Relaxed surfaces of Zr2Co17 (R-3m)

Miller indices refer to the conventional cell with roughly a = 8.2 Å, c = 12.0 Å. A slab's termination, or an adsorbate's site, needn't be the most stable one. Unless it was free, the lattice is the bulk crystal's, which may come from another functional.

A (0001) slab (51 Co and 6 Zr atoms, net moment 84.5 μB), relaxed in r2SCAN with the first 28 atoms held:
57
Lattice="8.1303 0 0 -4.0652 7.0411 0 0 0 25.9322" pbc="T T F"
Co 2.825 0.142 6.355
Co 5.305 0.142 6.355
Co 1.536 2.375 6.355
Co 6.595 2.375 6.355
Co 2.776 4.523 6.355
Co 5.355 4.523 6.355
Zr 0 0 6.516
Zr 0 4.694 6.721
Co 4.065 2.347 7.228
Co 0 2.362 8.198
Co -2.02 5.86 8.198
Co 2.02 5.86 8.198
Co 2.068 1.194 8.285
Co 6.062 1.194 8.285
Co 4.065 4.653 8.285
Co 4.065 0.018 8.434
Co 2.048 3.512 8.434
Co 6.082 3.512 8.434
Co 0 0 9.162
Zr 0 4.694 10.249
Co 2.442 0 10.339
Co 5.689 0 10.339
Co -1.221 2.115 10.339
Co 1.221 2.115 10.339
Co -2.844 4.927 10.339
Co 2.844 4.927 10.339
Zr 4.065 2.347 10.429
Co 0 0 11.494
Co 4.065 0.008 12.154
Co 2.04 3.516 12.154
Co 6.091 3.516 12.154
Co 0 2.339 12.321
Co -2.039 5.871 12.321
Co 2.039 5.871 12.321
Co 2.059 1.189 12.517
Co 6.071 1.189 12.517
Co 4.065 4.664 12.517
Co 0 4.694 13.177
Zr 4.065 2.347 14.122
Zr 0 0 14.292
Co -1.18 2.673 14.34
Co 1.18 2.673 14.34
Co -2.34 4.682 14.34
Co 2.34 4.682 14.34
Co -1.16 6.727 14.34
Co 1.16 6.727 14.34
Co 0 4.694 15.619
Co 2.116 1.222 15.951
Co 6.014 1.222 15.951
Co 4.065 4.597 15.951
Co 0 2.195 16.377
Co -2.164 5.944 16.377
Co 2.164 5.944 16.377
Co -2.009 3.534 16.452
Co 2.009 3.534 16.452
Co 0 7.014 16.452
Co 4.065 2.347 16.816

A (0001) slab (51 Co and 6 Zr atoms, net moment 84.5 μB), relaxed in r2SCAN with the first 29 atoms held:
57
Lattice="8.1303 0 0 -4.0652 7.0411 0 0 0 25.9322" pbc="T T F"
Co 4.065 2.347 6.59
Co 0 2.185 7.047
Co -2.004 3.537 6.972
Co 2.004 3.537 6.972
Co -2.173 5.948 7.047
Co 2.173 5.948 7.047
Co 0 7.008 6.972
Co 2.12 1.224 7.44
Co 6.011 1.224 7.44
Co 4.065 4.594 7.44
Co 0 4.694 7.809
Zr 0 0 9.126
Co -1.19 2.656 9.076
Co 1.19 2.656 9.076
Co -2.359 4.683 9.076
Co 2.359 4.683 9.076
Co -1.17 6.743 9.076
Co 1.17 6.743 9.076
Zr 4.065 2.347 9.287
Co 0 4.694 10.249
Co 2.044 1.18 10.949
Co 6.086 1.18 10.949
Co 4.065 4.681 10.949
Co 0 2.347 11.094
Co -2.033 5.868 11.094
Co 2.033 5.868 11.094
Co 4.065 0.013 11.238
Co 2.044 3.514 11.238
Co 6.086 3.514 11.238
Co 0 0 11.898
Co 2.423 0.01 13.079
Co 5.707 0.01 13.079
Co 1.22 2.094 13.079
Co 6.91 2.094 13.079
Zr 4.065 2.347 13.051
Zr 0 4.694 13.149
Co 2.862 4.937 13.079
Co 5.268 4.937 13.079
Co 0 0 14.254
Co 4.065 0.015 14.975
Co 2.045 3.513 14.975
Co 6.085 3.513 14.975
Co 2.071 1.196 15.141
Co 6.059 1.196 15.141
Co 4.065 4.649 15.141
Co 0 2.362 15.212
Co -2.02 5.86 15.212
Co 2.02 5.86 15.212
Co 4.065 2.347 16.204
Zr 0 4.694 16.677
Zr 0 0 16.893
Co 2.825 0.138 17.063
Co 5.305 0.138 17.063
Co 1.532 2.378 17.063
Co 6.598 2.378 17.063
Co 2.772 4.525 17.063
Co 5.359 4.525 17.063

A (0001) slab with O added as an adsorbate (51 Co, 1 O and 6 Zr atoms, net moment 85.2 μB), relaxed in r2SCAN with the first 29 atoms held:
58
Lattice="8.1303 0 0 -4.0652 7.0411 0 0 0 25.9322" pbc="T T F"
Co 4.065 2.347 6.59
Co 0 2.185 7.047
Co -2.004 3.537 6.972
Co 2.004 3.537 6.972
Co -2.173 5.948 7.047
Co 2.173 5.948 7.047
Co 0 7.008 6.972
Co 2.12 1.224 7.44
Co 6.011 1.224 7.44
Co 4.065 4.594 7.44
Co 0 4.694 7.809
Zr 0 0 9.126
Co -1.19 2.656 9.076
Co 1.19 2.656 9.076
Co -2.359 4.683 9.076
Co 2.359 4.683 9.076
Co -1.17 6.743 9.076
Co 1.17 6.743 9.076
Zr 4.065 2.347 9.287
Co 0 4.694 10.249
Co 2.044 1.18 10.949
Co 6.086 1.18 10.949
Co 4.065 4.681 10.949
Co 0 2.347 11.094
Co -2.033 5.868 11.094
Co 2.033 5.868 11.094
Co 4.065 0.013 11.238
Co 2.044 3.514 11.238
Co 6.086 3.514 11.238
Co 4.064 7.04 11.913
Zr 4.078 2.355 13.026
Co 2.425 0.007 13.084
Co 5.7 0.006 13.08
Co 1.219 2.097 13.084
Co 6.932 2.057 13.079
Zr -0.015 4.686 13.128
Co 2.855 4.933 13.08
Co 5.248 4.974 13.079
Co 0.005 0.003 14.278
Co 4.071 0.026 14.948
Co -2.029 3.523 14.905
Co 2.058 3.512 14.948
Co 2.073 1.197 15.108
Co 6.085 1.19 15.132
Co 4.073 4.675 15.132
Co 2.026 5.864 15.196
Co 0.007 2.362 15.255
Co -2.016 5.866 15.255
Co 4.073 2.352 16.173
Zr -0.007 4.69 16.606
Zr 0.041 0.023 17.031
Co 5.311 0.12 17.041
Co 6.504 2.385 17.05
Co 5.318 4.44 17.05
Co 2.759 4.539 17.041
Co 2.9 0.195 17.121
Co 1.618 2.414 17.121
O 1.455 0.84 18.177

A (0001) slab with O added as an adsorbate (51 Co, 1 O and 6 Zr atoms, net moment 85.4 μB), relaxed in r2SCAN with the first 29 atoms held:
58
Lattice="8.1303 0 0 -4.0652 7.0411 0 0 0 25.9322" pbc="T T F"
Co 4.065 2.347 6.59
Co 0 2.185 7.047
Co -2.004 3.537 6.972
Co 2.004 3.537 6.972
Co -2.173 5.948 7.047
Co 2.173 5.948 7.047
Co 0 7.008 6.972
Co 2.12 1.224 7.44
Co 6.011 1.224 7.44
Co 4.065 4.594 7.44
Co 0 4.694 7.809
Zr 0 0 9.126
Co -1.19 2.656 9.076
Co 1.19 2.656 9.076
Co -2.359 4.683 9.076
Co 2.359 4.683 9.076
Co -1.17 6.743 9.076
Co 1.17 6.743 9.076
Zr 4.065 2.347 9.287
Co 0 4.694 10.249
Co 2.044 1.18 10.949
Co 6.086 1.18 10.949
Co 4.065 4.681 10.949
Co 0 2.347 11.094
Co -2.033 5.868 11.094
Co 2.033 5.868 11.094
Co 4.065 0.013 11.238
Co 2.044 3.514 11.238
Co 6.086 3.514 11.238
Co 4.064 7.04 11.917
Co 2.43 0.01 13.075
Co 5.695 0.03 13.062
Co 1.224 2.1 13.075
Co 6.901 2.125 13.086
Zr 4.047 2.336 13.083
Co 2.873 4.917 13.062
Co 5.29 4.914 13.086
Zr 0.026 4.709 13.209
Co 0.011 0.006 14.275
Co 2.018 3.513 15.004
Co 6.084 3.513 15.008
Co -0.014 7.033 15.004
Co 2.049 1.183 15.148
Co 6.053 1.19 15.146
Co 4.057 4.647 15.146
Co 2.004 5.851 15.125
Co -0.006 2.359 15.223
Co -2.025 5.856 15.223
Co 4.056 2.342 16.25
Zr 0.253 4.84 16.849
Zr 3.787 6.881 16.978
Co 2.695 0.105 17.083
Co 1.438 2.282 17.083
Co 6.672 2.443 17.053
Co 5.452 4.556 17.053
Co 5.146 0.391 17.17
Co 2.911 4.262 17.17
O 2.017 5.859 17.852
